Relaxed structures from a DFT study of these cases:
- rutile TiO2 with 1 Sc for Ti and 1 F for O in 8 formula units; lowest arrangement found, stress-free
- anatase TiO2 with 1 Sc for Ti and 1 F for O in 8 formula units; lowest arrangement found, stress-free
- α-PbO2-type TiO2 with 1 Sc for Ti and 1 F for O in 8 formula units; lowest arrangement found, stress-free

They can include metastable forms, forms that only their symmetry keeps from distorting, and reference structures, such as a clean host or a free molecule. Many lattices were held, and may come from another functional. Learned potentials proposed many of the starting structures, and made any amorphous part.

A crystal, started in the rutile structure (ScTi7O15F), loosely relaxed in PBEsol with the lattice free:
{"group": "Cm", "cell": {"a": 13.644, "b": 6.455, "c": 6.631, "beta": 119.04}, "sites": [["F", "2a", 0.4978, 0, 0.2004], ["O", "2a", 0.248, 0, 0.5609], ["O", "2a", 0.2487, 0, 0.9364], ["O", "2a", 0.2491, 0.5, 0.4427], ["O", "2a", 0.2496, 0.5, 0.0594], ["O", "2a", 0.4984, 0, 0.8109], ["O", "2a", 0.4999, 0.5, 0.6967], ["O", "2a", 0.5, 0.5, 0.3083], ["O", "4b", 0.1128, 0.2033, 0.1168], ["O", "4b", 0.1259, 0.3054, 0.6281], ["O", "4b", 0.3717, 0.3039, 0.8738], ["O", "4b", 0.3846, 0.2, 0.3877], ["Sc", "2a", 0.2491, 0, 0.2473], ["Ti", "2a", 0.1218, 0, 0.6379], ["Ti", "2a", 0.1331, 0.5, 0.1205], ["Ti", "2a", 0.2486, 0.5, 0.7299], ["Ti", "2a", 0.3627, 0, 0.8511], ["Ti", "2a", 0.3803, 0.5, 0.3789], ["Ti", "2a", 0.4987, 0.5, 0.0133], ["Ti", "2a", 0.4993, 0, 0.5306]]}

A crystal, started in the rutile structure (ScTi7O15F), loosely relaxed in PBEsol with the lattice free:
{"group": "Cm", "cell": {"a": 13.577, "b": 6.515, "c": 6.572, "beta": 118.77}, "sites": [["F", "2a", 0.0065, 0, 0.3], ["O", "2a", 0.0081, 0, 0.7002], ["O", "2a", 0.2389, 0.5, 0.0348], ["O", "2a", 0.24, 0.5, 0.4385], ["O", "2a", 0.2514, 0, 0.5568], ["O", "2a", 0.2519, 0, 0.9474], ["O", "2a", 0.4975, 0, 0.7996], ["O", "2a", 0.4975, 0, 0.1908], ["O", "4b", 0.1227, 0.3018, 0.6194], ["O", "4b", 0.1236, 0.1945, 0.1228], ["O", "4b", 0.3746, 0.1879, 0.3726], ["O", "4b", 0.3747, 0.3067, 0.873], ["Sc", "2a", 0.3722, 0.5, 0.3697], ["Ti", "2a", 0.0028, 0.5, 0.5001], ["Ti", "2a", 0.006, 0, 0.9751], ["Ti", "2a", 0.1282, 0.5, 0.1293], ["Ti", "2a", 0.1399, 0, 0.6533], ["Ti", "2a", 0.2531, 0.5, 0.7544], ["Ti", "2a", 0.2552, 0, 0.2679], ["Ti", "2a", 0.3845, 0, 0.8819]]}

A crystal, started in the rutile structure (ScTi7O15F), loosely relaxed in PBEsol with the lattice free:
{"group": "Imm2", "cell": {"a": 6.469, "b": 11.933, "c": 6.632}, "sites": [["F", "2a", 0, 0, 0.696], ["O", "2a", 0, 0, 0.3116], ["O", "2b", 0, 0.5, 0.3119], ["O", "2b", 0, 0.5, 0.6863], ["O", "4d", 0, 0.251, 0.6911], ["O", "4d", 0, 0.2522, 0.3032], ["O", "8e", 0.1945, 0.1221, 0.9991], ["O", "8e", 0.2011, 0.3649, 0.9985], ["Sc", "2b", 0, 0.5, 0.0005], ["Ti", "2a", 0, 0, 0.0288], ["Ti", "4d", 0, 0.1383, 0.4828], ["Ti", "4d", 0, 0.25, 0.9805], ["Ti", "4d", 0, 0.3805, 0.498]]}

A crystal, started in the rutile structure (1 F, 15 O, 1 Sc and 7 Ti atoms), loosely relaxed in PBEsol with the lattice free:
24
Lattice="4.6499 4.6441 -0.0009 4.6158 -4.61 -0.003 -4.6303 -0.0184 -5.9564" pbc="T T T"
Ti -0.036 -4.6 -5.956
O 1.394 -3.278 -5.865
O 3.262 -1.408 -5.867
Ti 2.395 -2.398 -4.565
O 0.917 -0.935 -4.506
O -0.871 0.853 -4.511
O 3.748 0.888 -4.487
O 0.936 3.688 -4.487
Ti 2.229 2.289 -4.403
O 1.402 1.354 -3.113
O 3.268 3.21 -3.115
O 1.416 -3.258 -2.989
O 3.226 -1.443 -2.982
Ti 0.008 -0.146 -3.026
Ti 4.558 -0.048 -2.975
Ti 2.264 -2.401 -1.66
O 3.734 -3.745 -1.51
O 0.919 -0.941 -1.52
O 5.51 -0.879 -1.509
O 3.79 0.84 -1.503
Sc 2.336 2.281 -1.499
F 3.255 -1.412 -0.045
Ti 4.814 0.079 -0.037
O 6.107 1.423 -0.05

A crystal, started in the rutile structure (ScTi7O15F), relaxed in PBEsol with the lattice free:
{"group": "Imm2", "cell": {"a": 6.456, "b": 11.931, "c": 6.612}, "sites": [["F", "2b", 0, 0.5, 0.1968], ["O", "2a", 0, 0, 0.1928], ["O", "2a", 0, 0, 0.8088], ["O", "2b", 0, 0.5, 0.8194], ["O", "4d", 0, 0.2507, 0.803], ["O", "4d", 0, 0.251, 0.1923], ["O", "8e", 0.1963, 0.1223, 0.501], ["O", "8e", 0.201, 0.365, 0.4987], ["Sc", "2b", 0, 0.5, 0.5113], ["Ti", "2a", 0, 0, 0.5188], ["Ti", "4d", 0, 0.1229, 0.0088], ["Ti", "4d", 0, 0.2496, 0.4832], ["Ti", "4d", 0, 0.3662, 0.9771]]}

A crystal, started in the rutile structure (ScTi7O15F), relaxed in r2SCAN+rVV10 with the lattice free:
{"group": "Imm2", "cell": {"a": 6.448, "b": 11.973, "c": 6.596}, "sites": [["F", "2b", 0, 0.5, 0.1963], ["O", "2a", 0, 0, 0.1932], ["O", "2a", 0, 0, 0.8084], ["O", "2b", 0, 0.5, 0.8196], ["O", "4d", 0, 0.2508, 0.1928], ["O", "4d", 0, 0.2511, 0.8028], ["O", "8e", 0.1964, 0.1224, 0.5016], ["O", "8e", 0.2012, 0.3653, 0.4982], ["Sc", "2b", 0, 0.5, 0.5111], ["Ti", "2a", 0, 0, 0.5166], ["Ti", "4d", 0, 0.123, 0.0079], ["Ti", "4d", 0, 0.2498, 0.4842], ["Ti", "4d", 0, 0.3665, 0.9777]]}

A crystal, started in the rutile structure (ScTi7O15F), relaxed in LDA with the lattice free:
{"group": "Imm2", "cell": {"a": 6.404, "b": 11.849, "c": 6.532}, "sites": [["F", "2b", 0, 0.5, 0.1961], ["O", "2a", 0, 0, 0.195], ["O", "2a", 0, 0, 0.8083], ["O", "2b", 0, 0.5, 0.8195], ["O", "4d", 0, 0.2499, 0.802], ["O", "4d", 0, 0.2511, 0.1927], ["O", "8e", 0.197, 0.1224, 0.5013], ["O", "8e", 0.2012, 0.3653, 0.4989], ["Sc", "2b", 0, 0.5, 0.5111], ["Ti", "2a", 0, 0, 0.5137], ["Ti", "4d", 0, 0.1227, 0.007], ["Ti", "4d", 0, 0.2496, 0.4854], ["Ti", "4d", 0, 0.3663, 0.9784]]}

A crystal, started in the columbite structure (1 F, 15 O, 1 Sc and 7 Ti atoms), loosely relaxed in PBEsol with the lattice free:
24
Lattice="-0.0026 -0.0047 4.931 4.5656 5.5125 -0.0077 -4.6002 5.5413 -0.0028" pbc="T T T"
O 3.619 4.945 0.324
O -1.261 2.135 0.387
O -1.081 4.9 0.44
F -1.242 7.629 0.406
Ti -0.055 0.939 1.147
Ti -2.343 3.744 1.247
Sc 2.268 3.777 1.226
Ti 0.08 6.366 1.355
O 1.234 2.076 2.024
O -3.544 4.893 2.05
O 1.223 7.654 2.079
O 0.957 4.964 2.162
O 3.496 6.184 2.812
O -1.28 3.434 2.876
O -1.092 6.221 2.886
O -1.242 8.928 2.951
Ti -2.409 7.37 3.551
Ti 2.28 7.303 3.695
Ti -0.004 10.081 3.672
Ti -0.082 4.553 3.77
O 1.179 3.404 4.443
O -3.529 6.241 4.506
O 1.223 8.952 4.537
O 1.028 6.195 4.595

A crystal, started in the columbite structure (1 F, 15 O, 1 Sc and 7 Ti atoms), loosely relaxed in PBEsol with the lattice free:
24
Lattice="0.0218 -0.0007 4.9228 4.5444 5.5042 0.0194 -4.6168 5.5641 -0.021" pbc="T T T"
O -1.083 4.846 0.342
O -1.393 7.711 0.331
O -1.237 2.094 0.386
O 3.502 4.84 0.414
Sc 0.009 6.497 1.14
Ti -0.047 0.967 1.246
Ti -2.325 3.737 1.254
Ti 2.306 3.702 1.306
O 1.232 2.083 2.076
O 1.025 4.822 2.061
O -3.551 4.895 2.06
O 1.307 7.7 2.103
O -1.227 3.472 2.844
O -1.274 8.943 2.842
F -1.157 6.191 2.89
O 3.517 6.151 2.869
Ti 0.03 4.518 3.722
Ti 2.288 7.328 3.664
Ti -0.008 10.07 3.717
Ti -2.46 7.46 3.778
O 1.042 6.141 4.361
O 1.203 3.377 4.543
O -3.579 6.182 4.503
O 1.191 8.924 4.557

A crystal, started in the columbite structure (1 F, 15 O, 1 Sc and 7 Ti atoms), loosely relaxed in PBEsol with the lattice free:
24
Lattice="0.0335 0.0078 4.9316 4.5556 5.5074 0.0397 -4.6088 5.5514 -0.0223" pbc="T T T"
O -1.397 2.202 0.318
O 3.513 4.807 0.394
O -1.053 4.87 0.427
O -1.242 7.625 0.412
Sc 0.035 0.993 1.16
Ti 2.265 3.699 1.305
Ti -0.053 6.512 1.271
Ti -2.235 3.728 1.357
O -3.536 4.852 2.034
O 1.355 2.168 2.139
O 1.05 4.866 2.116
O 1.223 7.643 2.103
O -1.237 3.429 2.877
O 3.482 6.137 2.947
O -1.028 6.177 2.879
O -1.236 8.978 2.874
Ti -2.264 7.343 3.68
Ti 2.294 7.28 3.724
Ti -0.13 10.226 3.654
Ti 0.068 4.58 3.777
O -3.472 6.162 4.391
F 1.166 8.968 4.54
O 1.247 3.399 4.6
O 1.034 6.167 4.557

A crystal, started in the columbite structure (1 F, 15 O, 1 Sc and 7 Ti atoms), loosely relaxed in PBEsol with the lattice free:
24
Lattice="0.0261 0.0054 4.9326 4.5615 5.5163 0.0302 -4.606 5.5532 -0.0181" pbc="T T T"
O -1.391 7.751 0.343
F -1.219 2.119 0.388
O -1.102 4.834 0.373
O 3.497 4.896 0.441
Ti 2.226 3.716 1.22
Sc -0.059 6.497 1.198
Ti 0.118 0.873 1.316
Ti -2.332 3.818 1.268
O 1.222 2.12 2.068
O 1.023 4.848 2.065
O -3.557 4.943 2.088
O 1.32 7.719 2.062
O -1.25 3.462 2.838
O -1.271 8.993 2.847
O 3.533 6.189 2.901
O -1.129 6.199 2.953
Ti 2.228 7.354 3.587
Ti 0.008 4.601 3.677
Ti -2.286 7.376 3.712
Ti -0.084 10.082 3.798
O 1.078 6.201 4.412
O 1.198 3.473 4.542
O -3.582 6.222 4.552
O 1.219 8.962 4.581

A crystal, started in the columbite structure (1 F, 15 O, 1 Sc and 7 Ti atoms), loosely relaxed in PBEsol with the lattice free:
24
Lattice="-0.0167 0.0093 4.9343 4.5563 5.5127 -0.0051 -4.602 5.5504 0.0259" pbc="T T T"
F -1.228 2.115 0.401
O -1.074 4.88 0.366
O 3.485 4.852 0.43
O -1.224 7.677 0.512
Ti 2.238 3.698 1.237
Ti -0.073 6.463 1.203
Ti 0.099 0.85 1.304
Ti -2.341 3.836 1.271
O 1.182 2.133 1.978
O 1.249 7.656 2.018
O 1.052 4.856 2.058
O -3.534 4.933 2.159
O -1.279 3.423 2.845
O -0.978 6.127 2.8
O 3.489 6.181 2.897
O -1.265 9.02 2.885
Ti 0.004 4.587 3.648
Ti 2.189 7.32 3.564
Sc -2.31 7.352 3.725
Ti -0.106 10.088 3.838
O 1.198 3.476 4.543
O 1.027 6.213 4.497
O -3.665 6.141 4.648
O 1.226 8.948 4.572

A crystal, started in the columbite structure (1 F, 15 O, 1 Sc and 7 Ti atoms), relaxed in PBEsol with the lattice free:
24
Lattice="-0.0213 0.0109 4.9278 4.6057 5.5536 -0.0076 -4.5447 5.503 0.0319" pbc="T T T"
F 3.586 4.952 0.323
O -1.247 2.094 0.401
O -1.042 4.862 0.425
O -1.204 7.596 0.446
Ti -2.208 3.679 1.2
Ti 0.073 1.039 1.253
Sc 2.255 3.714 1.279
Ti 0.046 6.479 1.312
O -3.534 4.853 2.019
O 1.217 2.109 2.102
O 0.955 4.961 2.146
O 1.267 7.656 2.086
O 3.55 6.189 2.822
O -1.261 3.416 2.857
O -1.07 6.219 2.902
O -1.153 8.936 3.009
Ti 0.124 10.092 3.572
Ti -0.024 4.565 3.706
Ti 2.277 7.312 3.693
Ti -2.245 7.326 3.817
O 1.185 3.41 4.46
O 1.287 8.966 4.516
O -3.53 6.172 4.575
O 1.079 6.197 4.586

A crystal, started in the columbite structure (1 F, 15 O, 1 Sc and 7 Ti atoms), loosely relaxed in r2SCAN+rVV10 with the lattice free:
24
Lattice="-0.023 0.0093 4.9335 4.5993 5.549 -0.0109 -4.547 5.5057 0.0317" pbc="T T T"
F 3.582 4.954 0.316
O -1.245 2.097 0.399
O -1.049 4.865 0.425
O -1.205 7.604 0.443
Ti -2.212 3.68 1.203
Ti 0.073 1.039 1.251
Sc 2.251 3.723 1.277
Ti 0.035 6.479 1.309
O -3.535 4.856 2.023
O 1.211 2.112 2.103
O 1.254 7.656 2.089
O 0.953 4.965 2.154
O 3.537 6.177 2.816
O -1.264 3.407 2.859
O -1.081 6.211 2.902
O -1.158 8.934 3.008
Ti 0.12 10.086 3.577
Ti -0.027 4.561 3.709
Ti 2.271 7.301 3.691
Ti -2.247 7.328 3.815
O 1.176 3.404 4.467
O 1.272 8.955 4.523
O -3.53 6.169 4.578
O 1.077 6.184 4.594

A crystal, started in the columbite structure (1 F, 15 O, 1 Sc and 7 Ti atoms), loosely relaxed in LDA with the lattice free:
24
Lattice="-0.0223 0.0082 4.8906 4.5598 5.4862 -0.0115 -4.5168 5.4506 0.0298" pbc="T T T"
F 3.552 4.896 0.312
O -1.241 2.072 0.393
O -1.04 4.816 0.426
O -1.205 7.523 0.443
Ti 0.069 1.025 1.236
Ti -2.204 3.632 1.196
Sc 2.236 3.678 1.269
Ti 0.023 6.4 1.293
O -3.513 4.807 1.995
O 1.207 2.087 2.089
O 0.945 4.906 2.133
O 1.245 7.576 2.06
O -1.258 3.372 2.839
O 3.51 6.108 2.789
O -1.072 6.144 2.878
O -1.163 8.834 2.988
Ti 0.112 9.989 3.543
Ti -0.028 4.522 3.683
Ti 2.249 7.231 3.652
Ti -2.237 7.26 3.779
O 1.168 3.364 4.434
O -3.516 6.101 4.532
O 1.057 6.119 4.548
O 1.262 8.861 4.475
